Relaxed point defects in Co10GeB3 (Fm-3m)

Each is one defect in a periodic cell, named by the atoms that it adds and removes. Nearby atoms may have rearranged, and its site needn't be the most stable one. Unless it was free, the lattice is the bulk crystal's, which may come from another functional.

Mg in place of one B atom (B23Co80Ge8Mg, net moment 95.8 μB), relaxed in r2SCAN:
112
Lattice="0 0 -10.333 10.333 0 0 0 -10.333 0" pbc="T T T"
Co 1.203 -6.395 -9.121
Co 9.088 -6.402 -9.104
Co 1.203 -3.938 -9.121
Co 9.088 -3.931 -9.104
Co 6.405 -9.041 -9.041
Co 6.405 -1.292 -9.041
Co 3.785 -8.914 -8.914
Co 3.785 -1.419 -8.914
Co 1.794 0 -8.652
Co 10.325 -8.622 -8.622
Co 5.165 -6.865 -8.604
Co 3.419 -5.166 -8.596
Co 6.906 -5.166 -8.596
Co 5.165 -3.468 -8.604
Co 10.325 -1.711 -8.622
Co 8.569 0 -8.604
B 10.318 -5.166 -8.038
B 5.134 0 -8.03
Ge 7.794 -7.712 -7.712
Ge 7.794 -2.621 -7.712
Ge 2.407 -7.595 -7.595
Ge 2.407 -2.738 -7.595
B 10.312 0 -7.464
B 5.162 -5.166 -7.419
Co 5.165 -8.604 -6.865
Co 10.311 -6.926 -6.926
Co 1.721 -5.166 -6.907
Co 8.592 -5.166 -6.902
Co 10.311 -3.407 -6.926
Co 5.165 -1.729 -6.865
Co 3.436 0 -6.865
Co 6.88 0 -6.878
Co 1.203 -9.121 -6.395
Co 9.088 -9.104 -6.402
Co 3.939 -6.391 -6.391
Co 6.402 -6.402 -6.402
Co 3.939 -3.942 -6.391
Co 6.402 -3.931 -6.402
Co 1.203 -1.212 -6.395
Co 9.088 -1.229 -6.402
Co 3.419 -8.596 -5.166
Co 6.906 -8.596 -5.166
B 10.318 -8.038 -5.166
B 5.162 -7.419 -5.166
Co 1.721 -6.907 -5.166
Co 8.592 -6.902 -5.166
B 2.856 -5.166 -5.166
B 7.458 -5.166 -5.166
Co 1.721 -3.426 -5.166
Co 8.592 -3.431 -5.166
B 5.162 -2.913 -5.166
B 10.318 -2.295 -5.166
Co 3.419 -1.737 -5.166
Co 6.906 -1.737 -5.166
B 2.247 0 -5.166
B 8.065 0 -5.166
Co 1.203 -9.121 -3.938
Co 9.088 -9.104 -3.931
Co 3.939 -6.391 -3.942
Co 6.402 -6.402 -3.931
Co 3.939 -3.942 -3.942
Co 6.402 -3.931 -3.931
Co 1.203 -1.212 -3.938
Co 9.088 -1.229 -3.931
Co 5.165 -8.604 -3.468
Co 5.165 -1.729 -3.468
Co 3.436 0 -3.468
Co 6.88 0 -3.455
Co 10.311 -6.926 -3.407
Co 1.721 -5.166 -3.426
Co 8.592 -5.166 -3.431
Co 10.311 -3.407 -3.407
B 5.162 -5.166 -2.913
B 10.312 0 -2.869
Ge 2.407 -7.595 -2.738
Ge 2.407 -2.738 -2.738
Ge 7.794 -7.712 -2.621
Ge 7.794 -2.621 -2.621
B 10.318 -5.166 -2.295
B 5.134 0 -2.303
Co 10.325 -8.622 -1.711
Co 5.165 -6.865 -1.729
Co 3.419 -5.166 -1.737
Co 6.906 -5.166 -1.737
Co 5.165 -3.468 -1.729
Co 10.325 -1.711 -1.711
Co 1.794 0 -1.681
Co 8.569 0 -1.729
Co 3.785 -8.914 -1.419
Co 3.785 -1.419 -1.419
Co 6.405 -9.041 -1.292
Co 6.405 -1.292 -1.292
Co 1.203 -6.395 -1.212
Co 9.088 -6.402 -1.229
Co 1.203 -3.938 -1.212
Co 9.088 -3.931 -1.229
Co 1.794 -8.652 0
Co 8.569 -8.604 0
B 5.134 -8.03 0
B 10.312 -7.464 0
Co 3.436 -6.865 0
Co 6.88 -6.878 0
B 2.247 -5.166 0
B 8.065 -5.166 0
Co 3.436 -3.468 0
Co 6.88 -3.455 0
B 10.312 -2.869 0
B 5.134 -2.303 0
Co 1.794 -1.681 0
Co 8.569 -1.729 0
Mg 4.885 0 0
B 7.397 0 0

As in place of one Co atom (AsB24Co79Ge8, net moment 91.8 μB), relaxed in r2SCAN:
112
Lattice="0 0 -10.333 10.333 0 0 0 -10.333 0" pbc="T T T"
B 2.852 -10.328 -10.328
B 7.481 -10.328 -10.328
B 5.166 -8.065 -10.31
B 2.273 -5.173 -10.32
B 8.059 -5.173 -10.32
B 0 -2.877 -10.332
B 5.166 -2.26 -10.318
Co 3.925 -9.099 -9.099
Co 6.408 -9.099 -9.099
Co 1.252 -6.434 -9.101
Co 9.081 -6.434 -9.101
Co 1.231 -3.953 -9.097
Co 9.102 -3.953 -9.097
Co 3.929 -1.228 -9.094
Co 6.404 -1.228 -9.094
As 0 -8.624 -8.624
Co 5.166 -6.897 -8.586
Co 3.438 -5.156 -8.594
Co 6.895 -5.156 -8.594
Co 5.166 -3.424 -8.598
Co 0 -1.794 -8.572
Co 1.74 -0.039 -8.584
Co 8.593 -0.039 -8.584
B 5.166 -10.31 -8.065
B 0 -5.197 -8.08
Ge 2.571 -2.585 -7.785
Ge 7.762 -2.585 -7.785
Ge 2.721 -7.706 -7.706
Ge 7.612 -7.706 -7.706
B 5.166 -5.145 -7.442
B 0 -0.117 -7.388
Co 5.166 -8.586 -6.897
Co 0 -6.931 -6.931
Co 1.731 -5.195 -6.898
Co 8.602 -5.195 -6.898
Co 0 -3.474 -6.876
Co 5.166 -1.717 -6.896
Co 3.439 -0.016 -6.901
Co 6.894 -0.016 -6.901
Co 1.252 -9.101 -6.434
Co 9.081 -9.101 -6.434
Co 3.958 -6.353 -6.353
Co 6.375 -6.353 -6.353
Co 3.922 -3.898 -6.401
Co 6.411 -3.898 -6.401
Co 1.257 -1.263 -6.389
Co 9.076 -1.263 -6.389
B 2.273 -10.32 -5.173
B 8.059 -10.32 -5.173
Co 3.438 -8.594 -5.156
Co 6.895 -8.594 -5.156
B 0 -8.08 -5.197
Co 1.731 -6.898 -5.195
Co 8.602 -6.898 -5.195
Co 1.729 -3.442 -5.174
Co 8.604 -3.442 -5.174
B 5.166 -2.897 -5.155
B 0 -2.276 -5.157
B 5.166 -7.442 -5.145
B 2.907 -5.15 -5.15
B 7.426 -5.15 -5.15
Co 3.443 -1.719 -5.148
Co 6.89 -1.719 -5.148
Co 1.231 -9.097 -3.953
Co 9.102 -9.097 -3.953
Co 3.922 -6.401 -3.898
Co 6.411 -6.401 -3.898
Co 3.922 -3.909 -3.909
Co 6.411 -3.909 -3.909
Co 1.237 -1.235 -3.932
Co 9.095 -1.235 -3.932
Co 0 -6.876 -3.474
Co 5.166 -8.598 -3.424
Co 1.729 -5.174 -3.442
Co 8.604 -5.174 -3.442
Co 0 -3.443 -3.443
Co 5.166 -1.719 -3.425
Co 3.433 -0.014 -3.432
Co 6.9 -0.014 -3.432
B 0 -10.332 -2.877
B 5.166 -5.155 -2.897
Ge 2.571 -7.785 -2.585
Ge 7.762 -7.785 -2.585
Ge 2.558 -2.564 -2.564
Ge 7.775 -2.564 -2.564
B 5.166 -10.318 -2.26
B 0 -5.157 -2.276
Co 0 -8.572 -1.794
Co 5.166 -6.896 -1.717
Co 3.443 -5.148 -1.719
Co 6.89 -5.148 -1.719
Co 5.166 -3.425 -1.719
Co 0 -1.744 -1.744
Co 1.73 -0.006 -1.742
Co 8.603 -0.006 -1.742
Co 1.257 -6.389 -1.263
Co 9.076 -6.389 -1.263
Co 3.929 -9.094 -1.228
Co 6.404 -9.094 -1.228
Co 1.237 -3.932 -1.235
Co 9.095 -3.932 -1.235
Co 3.928 -1.233 -1.233
Co 6.405 -1.233 -1.233
B 0 -7.388 -0.117
Co 1.74 -8.584 -0.039
Co 8.593 -8.584 -0.039
Co 3.439 -6.901 -0.016
Co 6.894 -6.901 -0.016
Co 3.433 -3.432 -0.014
Co 6.9 -3.432 -0.014
Co 1.73 -1.742 -0.006
Co 8.603 -1.742 -0.006

As in place of one Ge atom (AsB24Co80Ge7, net moment 94.3 μB), relaxed in r2SCAN:
112
Lattice="0 0 -10.333 10.333 0 0 0 -10.333 0" pbc="T T T"
B 2.902 -10.33 -10.331
B 7.434 -10.331 -10.332
B 5.165 -8.053 -10.329
B 0.004 -7.432 -10.331
B 2.281 -5.169 -10.329
B 8.062 -5.17 -10.328
B 0.002 -2.901 -10.331
B 5.164 -2.273 -10.329
Co 3.905 -9.07 -9.071
Co 6.399 -9.095 -9.096
Co 1.265 -6.43 -9.069
Co 9.103 -6.405 -9.093
Co 1.24 -3.934 -9.095
Co 9.096 -3.928 -9.093
Co 3.93 -1.23 -9.094
Co 6.405 -1.237 -9.094
Co 10.321 -8.61 -8.61
Co 5.186 -6.894 -8.603
Co 6.901 -5.158 -8.601
Co 3.44 -5.147 -8.603
Co 5.176 -3.433 -8.601
Co 10.332 -1.728 -8.605
Co 1.725 -0.014 -8.61
Co 8.606 -0.002 -8.605
B 5.165 -10.328 -8.055
B 0.006 -5.169 -8.06
As 2.595 -7.743 -7.746
Ge 7.743 -7.747 -7.749
Ge 2.59 -2.587 -7.748
Ge 7.747 -2.584 -7.75
B 0.004 -10.33 -7.433
B 5.166 -5.168 -7.444
Co 5.187 -8.604 -6.893
Co 10.318 -6.89 -6.891
Co 8.605 -5.159 -6.894
Co 1.728 -5.147 -6.891
Co 10.329 -3.435 -6.895
Co 5.176 -1.73 -6.896
Co 3.441 -0.017 -6.893
Co 6.9 -0.005 -6.897
Co 1.266 -9.068 -6.431
Co 9.102 -9.092 -6.406
Co 3.909 -6.424 -6.425
Co 6.399 -6.401 -6.401
Co 3.933 -3.934 -6.402
Co 6.406 -3.927 -6.403
Co 1.241 -1.232 -6.405
Co 9.096 -1.238 -6.406
B 2.279 -10.328 -5.17
B 8.064 -10.328 -5.17
Co 6.9 -8.601 -5.159
B 0.006 -8.06 -5.17
B 5.166 -7.442 -5.168
Co 8.605 -6.893 -5.159
B 2.896 -5.168 -5.168
B 7.437 -5.167 -5.167
Co 1.731 -3.435 -5.159
Co 8.605 -3.435 -5.162
B 5.166 -2.893 -5.169
B 0.004 -2.267 -5.169
Co 3.439 -1.73 -5.159
Co 6.9 -1.73 -5.161
Co 3.441 -8.604 -5.147
Co 1.728 -6.89 -5.147
Co 1.24 -9.094 -3.934
Co 9.096 -9.092 -3.928
Co 3.933 -6.401 -3.935
Co 6.406 -6.403 -3.928
Co 3.931 -3.927 -3.927
Co 6.408 -3.926 -3.926
Co 1.241 -1.238 -3.928
Co 9.096 -1.237 -3.928
Co 5.176 -8.601 -3.434
Co 10.329 -6.894 -3.436
Co 1.731 -5.158 -3.435
Co 8.605 -5.161 -3.436
Co 10.331 -3.435 -3.435
Co 5.174 -1.729 -3.435
Co 3.438 -0.005 -3.434
Co 6.9 -0.003 -3.434
B 0.003 -10.331 -2.901
B 5.165 -5.168 -2.891
Ge 2.591 -7.746 -2.585
Ge 7.747 -7.748 -2.583
Ge 2.588 -2.584 -2.583
Ge 7.752 -2.581 -2.581
B 5.165 -10.329 -2.271
B 0.004 -5.168 -2.267
Co 10.331 -8.604 -1.729
Co 5.176 -6.896 -1.731
Co 3.438 -5.158 -1.731
Co 6.9 -5.16 -1.731
Co 5.174 -3.434 -1.73
Co 0 -1.728 -1.728
Co 1.729 -0.003 -1.729
Co 8.606 -0.001 -1.728
Co 3.931 -9.094 -1.231
Co 6.405 -9.094 -1.237
Co 1.241 -6.404 -1.232
Co 9.096 -6.405 -1.238
Co 1.241 -3.928 -1.238
Co 9.096 -3.928 -1.238
Co 3.929 -1.237 -1.238
Co 6.406 -1.238 -1.238
Co 1.725 -8.609 -0.015
Co 8.606 -8.605 -0.003
Co 3.44 -6.894 -0.017
Co 6.901 -6.897 -0.006
Co 3.437 -3.433 -0.006
Co 6.901 -3.433 -0.004
Co 1.729 -1.728 -0.004
Co 8.606 -1.728 -0.001

As in place of one B atom (AsB23Co80Ge8, net moment 93 μB), relaxed in r2SCAN:
112
Lattice="0 0 -10.333 10.333 0 0 0 -10.333 0" pbc="T T T"
Co 6.431 -9.089 -9.09
Co 1.222 -6.381 -9.093
Co 9.089 -6.392 -9.093
Co 1.222 -3.949 -9.094
Co 9.089 -3.939 -9.093
Co 6.431 -1.241 -9.09
Co 3.993 -8.991 -8.991
Co 3.992 -1.34 -8.991
Co 8.597 -10.332 -8.59
Co 10.317 -8.577 -8.578
Co 5.202 -6.868 -8.602
Co 3.441 -5.165 -8.601
Co 6.908 -5.164 -8.596
Co 5.201 -3.463 -8.602
Co 10.317 -1.753 -8.577
Co 1.675 -10.332 -8.461
B 5.197 -10.332 -8.051
B 10.324 -5.165 -8.026
Ge 2.518 -7.715 -7.715
Ge 7.781 -7.746 -7.747
Ge 2.518 -2.616 -7.714
Ge 7.781 -2.584 -7.746
B 10.298 -10.331 -7.43
B 5.167 -5.166 -7.412
Co 3.461 -10.332 -6.858
Co 5.202 -8.602 -6.868
Co 10.328 -6.895 -6.895
Co 1.743 -5.166 -6.9
Co 8.595 -5.165 -6.895
Co 10.328 -3.436 -6.895
Co 5.201 -1.729 -6.868
Co 6.905 0 -6.883
Co 1.222 -9.093 -6.381
Co 9.089 -9.092 -6.392
Co 3.933 -6.404 -6.404
Co 6.415 -6.404 -6.405
Co 3.933 -3.927 -6.404
Co 6.415 -3.926 -6.405
Co 1.222 -1.237 -6.381
Co 9.089 -1.238 -6.392
B 2.259 -10.332 -5.166
B 8.071 -10.331 -5.166
Co 3.441 -8.601 -5.165
Co 6.908 -8.596 -5.165
B 10.324 -8.026 -5.166
B 5.167 -7.412 -5.166
Co 1.743 -6.9 -5.166
Co 8.595 -6.895 -5.166
B 2.888 -5.165 -5.166
B 7.457 -5.165 -5.166
Co 1.743 -3.431 -5.166
Co 8.596 -3.436 -5.166
B 5.167 -2.918 -5.166
B 10.324 -2.305 -5.166
Co 3.44 -1.73 -5.165
Co 6.908 -1.735 -5.165
Co 1.222 -1.237 -3.95
Co 1.222 -9.093 -3.95
Co 9.089 -9.092 -3.939
Co 3.933 -6.404 -3.927
Co 6.415 -6.404 -3.927
Co 3.933 -3.927 -3.928
Co 6.414 -3.926 -3.926
Co 9.089 -1.238 -3.939
Co 3.461 -10.332 -3.474
Co 5.201 -8.602 -3.463
Co 5.2 -1.729 -3.463
Co 10.328 -6.895 -3.436
Co 1.743 -5.166 -3.431
Co 8.596 -5.165 -3.436
Co 10.328 -3.436 -3.436
Co 6.905 0 -3.448
B 10.298 -10.331 -2.902
B 5.167 -5.166 -2.919
Ge 2.518 -7.714 -2.616
Ge 7.781 -7.746 -2.585
Ge 2.518 -2.617 -2.618
Ge 7.781 -2.585 -2.585
B 5.197 -10.332 -2.28
B 10.324 -5.165 -2.305
Co 1.675 -10.332 -1.87
Co 10.317 -8.577 -1.754
Co 10.317 -1.753 -1.754
Co 8.598 -10.332 -1.741
Co 5.202 -6.868 -1.729
Co 3.44 -5.165 -1.731
Co 6.908 -5.164 -1.735
Co 5.2 -3.463 -1.729
Co 3.992 -8.991 -1.341
Co 3.992 -1.341 -1.341
Co 6.431 -9.089 -1.242
Co 1.222 -6.381 -1.238
Co 9.089 -6.392 -1.239
Co 1.222 -3.95 -1.238
Co 9.089 -3.939 -1.239
Co 6.431 -1.241 -1.241
As 2.874 -10.332 0.001
B 7.474 -10.332 0.001
Co 8.597 -8.59 0.001
Co 1.675 -8.461 0.001
B 5.196 -8.05 0.001
B 10.298 -7.429 0.001
Co 3.461 -6.858 0.001
Co 6.905 -6.883 0
B 2.259 -5.166 0.001
B 8.071 -5.165 0.001
Co 3.461 -3.473 0.001
Co 6.906 -3.448 0
B 10.298 -2.901 0.001
B 5.197 -2.28 0.001
Co 1.675 -1.869 0.001
Co 8.598 -1.74 0.001

Cd in place of one Co atom (B24CdCo79Ge8, net moment 91.7 μB), relaxed in r2SCAN:
112
Lattice="0 0 -10.333 10.333 0 0 0 -10.333 0" pbc="T T T"
B 2.917 -10.325 -10.325
B 7.416 -10.325 -10.325
B 5.166 -8.039 -10.327
B 0 -2.897 -10.322
Co 3.925 -9.097 -9.097
Co 6.408 -9.097 -9.097
Co 1.253 -6.379 -9.124
Co 9.08 -6.379 -9.124
Co 1.243 -3.916 -9.093
Co 9.09 -3.916 -9.093
Co 3.945 -1.239 -9.099
Co 6.388 -1.239 -9.099
Cd 0 -8.642 -8.642
Co 5.166 -6.902 -8.591
Co 3.438 -5.156 -8.597
Co 6.895 -5.156 -8.597
Co 5.166 -3.427 -8.596
Co 0 -1.743 -8.571
Co 1.795 -0.157 -8.567
Co 8.538 -0.157 -8.567
B 0 -5.178 -8.092
B 5.166 -10.327 -8.039
Ge 2.62 -2.592 -7.752
Ge 7.713 -2.592 -7.752
Ge 2.645 -7.724 -7.724
Ge 7.688 -7.724 -7.724
B 5.166 -5.162 -7.457
B 0 -0.109 -7.3
Co 5.166 -8.591 -6.902
Co 1.75 -5.156 -6.902
Co 8.583 -5.156 -6.902
Co 0 -3.476 -6.872
Co 5.166 -1.74 -6.897
Co 3.446 -0.002 -6.888
Co 6.887 -0.002 -6.888
Co 0 -6.776 -6.776
Co 1.253 -9.124 -6.379
Co 9.08 -9.124 -6.379
Co 3.945 -6.387 -6.387
Co 6.388 -6.387 -6.387
Co 3.937 -3.927 -6.398
Co 6.396 -3.927 -6.398
Co 1.261 -1.283 -6.367
Co 9.072 -1.283 -6.367
Co 3.438 -8.597 -5.156
Co 6.895 -8.597 -5.156
B 0 -8.092 -5.178
B 5.166 -7.457 -5.162
Co 1.75 -6.902 -5.156
Co 8.583 -6.902 -5.156
B 2.916 -5.169 -5.169
B 7.417 -5.169 -5.169
Co 1.738 -3.45 -5.156
Co 8.595 -3.45 -5.156
B 5.166 -2.879 -5.166
Co 3.439 -1.743 -5.151
Co 6.894 -1.743 -5.151
B 2.299 -0.004 -5.154
B 8.034 -0.004 -5.154
B 0 -2.282 -5.142
Co 1.243 -9.093 -3.916
Co 9.09 -9.093 -3.916
Co 3.937 -6.398 -3.927
Co 6.396 -6.398 -3.927
Co 3.935 -3.931 -3.931
Co 6.398 -3.931 -3.931
Co 1.242 -1.243 -3.91
Co 9.091 -1.243 -3.91
Co 0 -6.872 -3.476
Co 5.166 -8.596 -3.427
Co 1.738 -5.156 -3.45
Co 8.595 -5.156 -3.45
Co 0 -3.443 -3.443
Co 5.166 -1.74 -3.428
Co 3.433 -0.003 -3.427
Co 6.9 -0.003 -3.427
B 0 -10.322 -2.897
B 5.166 -5.166 -2.879
Ge 2.62 -7.752 -2.592
Ge 7.713 -7.752 -2.592
Ge 2.614 -2.586 -2.586
Ge 7.719 -2.586 -2.586
B 0 -5.142 -2.282
B 5.166 -0.006 -2.296
Co 0 -8.571 -1.743
Co 5.166 -6.897 -1.74
Co 3.439 -5.151 -1.743
Co 6.894 -5.151 -1.743
Co 5.166 -3.428 -1.74
Co 0 -1.734 -1.734
Co 1.735 -0.025 -1.726
Co 8.598 -0.025 -1.726
Co 1.261 -6.367 -1.283
Co 9.072 -6.367 -1.283
Co 3.945 -9.099 -1.239
Co 6.388 -9.099 -1.239
Co 1.242 -3.91 -1.243
Co 9.091 -3.91 -1.243
Co 3.934 -1.238 -1.238
Co 6.399 -1.238 -1.238
Co 1.795 -8.567 -0.157
Co 8.538 -8.567 -0.157
B 0 -7.3 -0.109
Co 3.446 -6.888 -0.002
Co 6.887 -6.888 -0.002
B 2.299 -5.154 -0.004
B 8.034 -5.154 -0.004
Co 3.433 -3.427 -0.003
Co 6.9 -3.427 -0.003
B 5.166 -2.296 -0.006
Co 1.735 -1.726 -0.025
Co 8.598 -1.726 -0.025

Cd in place of one Ge atom (B24CdCo80Ge7, net moment 96.4 μB), relaxed in r2SCAN:
112
Lattice="0 0 -10.333 10.333 0 0 0 -10.333 0" pbc="T T T"
Co 4.023 -9.186 -9.187
Co 1.148 -6.312 -9.186
Co 6.434 -9.095 -9.095
Co 9.069 -6.403 -9.094
Co 1.239 -3.9 -9.095
Co 9.094 -3.924 -9.099
Co 3.931 -1.265 -9.094
Co 6.41 -1.24 -9.099
Co 10.323 -8.602 -8.603
Co 5.183 -6.895 -8.602
Co 3.439 -5.151 -8.603
Co 6.899 -5.164 -8.602
Co 5.17 -3.435 -8.602
Co 0.001 -1.73 -8.602
Co 1.732 -0.011 -8.602
Co 8.604 0 -8.602
B 10.324 -5.152 -8.063
B 5.182 -0.01 -8.062
Cd 2.588 -7.747 -7.748
Ge 7.749 -7.749 -7.749
Ge 2.584 -2.583 -7.749
Ge 7.752 -2.582 -7.749
B 5.181 -5.153 -7.436
B 10.322 -0.012 -7.435
Co 5.182 -8.602 -6.896
Co 10.321 -6.894 -6.894
Co 1.732 -5.152 -6.896
Co 8.605 -5.164 -6.896
Co 0 -3.434 -6.896
Co 5.17 -1.729 -6.896
Co 3.44 -0.014 -6.894
Co 6.9 -0.001 -6.896
Co 9.069 -9.094 -6.403
Co 6.435 -6.403 -6.403
Co 3.931 -3.899 -6.404
Co 6.41 -3.924 -6.399
Co 1.24 -1.265 -6.403
Co 9.094 -1.24 -6.399
Co 1.149 -9.185 -6.313
Co 4.024 -6.309 -6.31
Co 3.439 -8.602 -5.151
Co 6.9 -8.602 -5.164
B 10.324 -8.063 -5.152
B 5.181 -7.436 -5.154
Co 1.732 -6.895 -5.152
Co 8.605 -6.896 -5.164
B 2.898 -5.152 -5.153
B 7.447 -5.159 -5.159
Co 1.732 -3.434 -5.165
Co 8.605 -3.435 -5.164
B 5.175 -2.887 -5.16
B 10.329 -2.277 -5.159
Co 3.438 -1.729 -5.164
Co 6.899 -1.729 -5.164
B 2.271 -0.01 -5.153
B 8.057 -0.005 -5.16
Co 1.239 -9.095 -3.9
Co 9.094 -9.098 -3.924
Co 3.931 -6.403 -3.899
Co 6.41 -6.398 -3.925
Co 3.936 -3.924 -3.925
Co 6.41 -3.924 -3.925
Co 1.236 -1.24 -3.924
Co 9.095 -1.238 -3.926
Co 5.17 -8.601 -3.435
Co 0 -6.896 -3.435
Co 1.732 -5.164 -3.435
Co 8.605 -5.164 -3.436
Co 0.001 -3.435 -3.435
Co 5.171 -1.729 -3.436
Co 3.438 -0.001 -3.435
Co 6.899 -0.001 -3.435
B 5.175 -5.159 -2.888
B 10.329 -0.005 -2.887
Ge 2.584 -7.749 -2.583
Ge 7.752 -7.749 -2.582
Ge 2.585 -2.582 -2.582
Ge 7.754 -2.581 -2.582
B 10.329 -5.159 -2.277
B 5.175 -0.005 -2.277
Co 0.001 -8.602 -1.73
Co 5.17 -6.896 -1.73
Co 3.438 -5.163 -1.73
Co 6.899 -5.163 -1.729
Co 5.171 -3.435 -1.729
Co 0.002 -1.729 -1.73
Co 1.732 0 -1.73
Co 8.605 0.001 -1.729
Co 3.931 -9.094 -1.266
Co 1.24 -6.403 -1.265
Co 6.41 -9.098 -1.241
Co 9.094 -6.398 -1.24
Co 1.236 -3.924 -1.241
Co 9.095 -3.925 -1.239
Co 3.936 -1.24 -1.24
Co 6.409 -1.239 -1.24
Co 1.732 -8.602 -0.011
Co 8.604 -8.602 0
B 5.181 -8.062 -0.01
B 10.322 -7.435 -0.013
Co 3.44 -6.894 -0.015
Co 6.9 -6.896 -0.002
B 2.271 -5.153 -0.011
B 8.057 -5.159 -0.005
Co 3.438 -3.435 -0.002
Co 6.899 -3.435 -0.002
B 10.329 -2.887 -0.006
B 5.175 -2.277 -0.005
Co 1.732 -1.73 0
Co 8.605 -1.729 0
B 2.899 -0.012 -0.013
B 7.447 -0.005 -0.006

Cd in place of one B atom (B23CdCo80Ge8, net moment 95.1 μB), relaxed in r2SCAN:
112
Lattice="0 0 -10.333 10.333 0 0 0 -10.333 0" pbc="T T T"
Co 6.326 -9.09 -9.09
Co 1.187 -6.383 -9.134
Co 9.084 -6.414 -9.102
Co 1.187 -3.95 -9.134
Co 9.084 -3.919 -9.102
Co 6.326 -1.243 -9.09
Co 3.829 -8.672 -8.672
Co 3.829 -1.661 -8.672
Co 0.016 -8.641 -8.641
Co 5.256 -6.817 -8.61
Co 3.432 -5.166 -8.585
Co 6.957 -5.166 -8.579
Co 5.256 -3.516 -8.61
Co 0.016 -1.692 -8.641
Co 1.867 0 -8.63
Co 8.559 0 -8.608
B 10.311 -5.166 -8.045
B 5.107 0 -8.003
Ge 7.756 -7.771 -7.771
Ge 7.756 -2.562 -7.771
Ge 2.283 -7.527 -7.527
Ge 2.283 -2.806 -7.527
B 10.319 0 -7.48
B 5.177 -5.166 -7.402
Co 10.285 -6.935 -6.935
Co 1.716 -5.166 -6.904
Co 8.616 -5.166 -6.891
Co 10.285 -3.398 -6.935
Co 6.897 0 -6.889
Co 5.256 -8.61 -6.817
Co 5.256 -1.723 -6.817
Co 3.458 0 -6.82
Co 1.187 -9.134 -6.383
Co 9.084 -9.102 -6.414
Co 3.95 -6.401 -6.401
Co 6.435 -6.403 -6.403
Co 3.95 -3.932 -6.401
Co 6.435 -3.93 -6.403
Co 1.187 -1.199 -6.383
Co 9.084 -1.231 -6.414
Co 3.432 -8.585 -5.166
Co 6.957 -8.579 -5.166
B 10.311 -8.045 -5.166
B 5.177 -7.402 -5.166
Co 1.716 -6.904 -5.166
Co 8.616 -6.891 -5.166
B 2.884 -5.166 -5.166
B 7.475 -5.166 -5.166
Co 1.716 -3.429 -5.166
Co 8.616 -3.442 -5.166
B 5.177 -2.931 -5.166
B 10.311 -2.288 -5.166
Co 6.957 -1.754 -5.166
Co 3.432 -1.748 -5.166
B 2.248 0 -5.166
B 8.076 0 -5.166
Co 1.187 -9.134 -3.95
Co 9.084 -9.102 -3.919
Co 3.95 -6.401 -3.932
Co 6.435 -6.403 -3.93
Co 3.95 -3.932 -3.932
Co 6.435 -3.93 -3.93
Co 1.187 -1.199 -3.95
Co 9.084 -1.231 -3.919
Co 5.256 -8.61 -3.516
Co 5.256 -1.723 -3.516
Co 3.458 0 -3.512
Co 10.285 -6.935 -3.398
Co 1.716 -5.166 -3.429
Co 8.616 -5.166 -3.442
Co 10.285 -3.398 -3.398
Co 6.897 0 -3.444
B 5.177 -5.166 -2.931
B 10.319 0 -2.853
Ge 2.283 -7.527 -2.806
Ge 2.283 -2.806 -2.806
Ge 7.756 -7.771 -2.562
Ge 7.756 -2.562 -2.562
B 10.311 -5.166 -2.288
B 5.107 0 -2.33
Co 6.957 -5.166 -1.754
Co 3.829 -8.672 -1.661
Co 0.016 -8.641 -1.692
Co 5.256 -6.817 -1.723
Co 3.432 -5.166 -1.748
Co 5.256 -3.516 -1.723
Co 0.016 -1.692 -1.692
Co 3.829 -1.661 -1.661
Co 1.867 0 -1.703
Co 8.559 0 -1.725
Co 6.326 -9.09 -1.243
Co 1.187 -6.383 -1.199
Co 9.084 -6.414 -1.231
Co 1.187 -3.95 -1.199
Co 9.084 -3.919 -1.231
Co 6.326 -1.243 -1.243
Co 1.867 -8.63 0
Co 8.559 -8.608 0
B 5.107 -8.003 0
B 10.319 -7.48 0
Co 6.897 -6.889 0
Co 3.458 -6.82 0
B 2.248 -5.166 0
B 8.076 -5.166 0
Co 3.458 -3.512 0
Co 6.897 -3.444 0
B 10.319 -2.853 0
B 5.107 -2.33 0
Co 1.867 -1.703 0
Co 8.559 -1.725 0
Cd 4.176 0 0
B 7.392 0 0
